Relaxed structures: RaO

In RaO, one Ra atom in 16 was replaced by Y, Cs or La. All runs used one cell of 32 atoms, in which the atoms and the lattice relaxed.

RaO (Fm-3m), relaxed in r2SCAN (VASP):
{"group": "Fm-3m", "cell": {"a": 5.732}, "sites": [["O", "4b", 0, 0, 0.5], ["Ra", "4a", 0, 0, 0]]}

Y substituting for Ra in RaO (Fm-3m), 1 in 16, spin-polarized, relaxed in r2SCAN (VASP):
{"group": "Im-3m", "cell": {"a": 11.326}, "sites": [["O", "8c", 0.25, 0.25, 0.25], ["O", "12d", 0, 0.25, 0.5], ["O", "12e", 0, 0, 0.2116], ["Ra", "6b", 0, 0, 0.5], ["Ra", "24h", 0, 0.2464, 0.2464], ["Y", "2a", 0, 0, 0]]}

Y substituting for Ra in RaO (Fm-3m), 1 in 16, spin-polarized, relaxed in PBEsol (VASP):
{"group": "Im-3m", "cell": {"a": 11.21}, "sites": [["O", "8c", 0.25, 0.25, 0.25], ["O", "12d", 0, 0.25, 0.5], ["O", "12e", 0, 0, 0.2118], ["Ra", "6b", 0, 0, 0.5], ["Ra", "24h", 0, 0.2465, 0.2465], ["Y", "2a", 0, 0, 0]]}

Cs substituting for Ra in RaO (Fm-3m), 1 in 16, spin-polarized, relaxed in r2SCAN (VASP):
{"group": "Im-3m", "cell": {"a": 11.473}, "sites": [["Cs", "2a", 0, 0, 0], ["O", "8c", 0.25, 0.25, 0.25], ["O", "12d", 0, 0.25, 0.5], ["O", "12e", 0, 0, 0.2647], ["Ra", "6b", 0, 0, 0.5], ["Ra", "24h", 0, 0.2493, 0.2493]]}

Cs substituting for Ra in RaO (Fm-3m), 1 in 16, spin-polarized, relaxed in PBEsol (VASP):
{"group": "Im-3m", "cell": {"a": 11.349}, "sites": [["Cs", "2a", 0, 0, 0], ["O", "8c", 0.25, 0.25, 0.25], ["O", "12d", 0, 0.25, 0.5], ["O", "12e", 0, 0, 0.2643], ["Ra", "6b", 0, 0, 0.5], ["Ra", "24h", 0, 0.2489, 0.2489]]}

La substituting for Ra in RaO (Fm-3m), 1 in 16, spin-polarized, relaxed in r2SCAN (VASP):
{"group": "Im-3m", "cell": {"a": 11.376}, "sites": [["La", "2a", 0, 0, 0], ["O", "8c", 0.25, 0.25, 0.25], ["O", "12d", 0, 0.25, 0.5], ["O", "12e", 0, 0, 0.2225], ["Ra", "6b", 0, 0, 0.5], ["Ra", "24h", 0, 0.2485, 0.2485]]}

La substituting for Ra in RaO (Fm-3m), 1 in 16, spin-polarized, relaxed in PBEsol (VASP):
{"group": "Im-3m", "cell": {"a": 11.259}, "sites": [["La", "2a", 0, 0, 0], ["O", "8c", 0.25, 0.25, 0.25], ["O", "12d", 0, 0.25, 0.5], ["O", "12e", 0, 0, 0.2225], ["Ra", "6b", 0, 0, 0.5], ["Ra", "24h", 0, 0.2486, 0.2486]]}
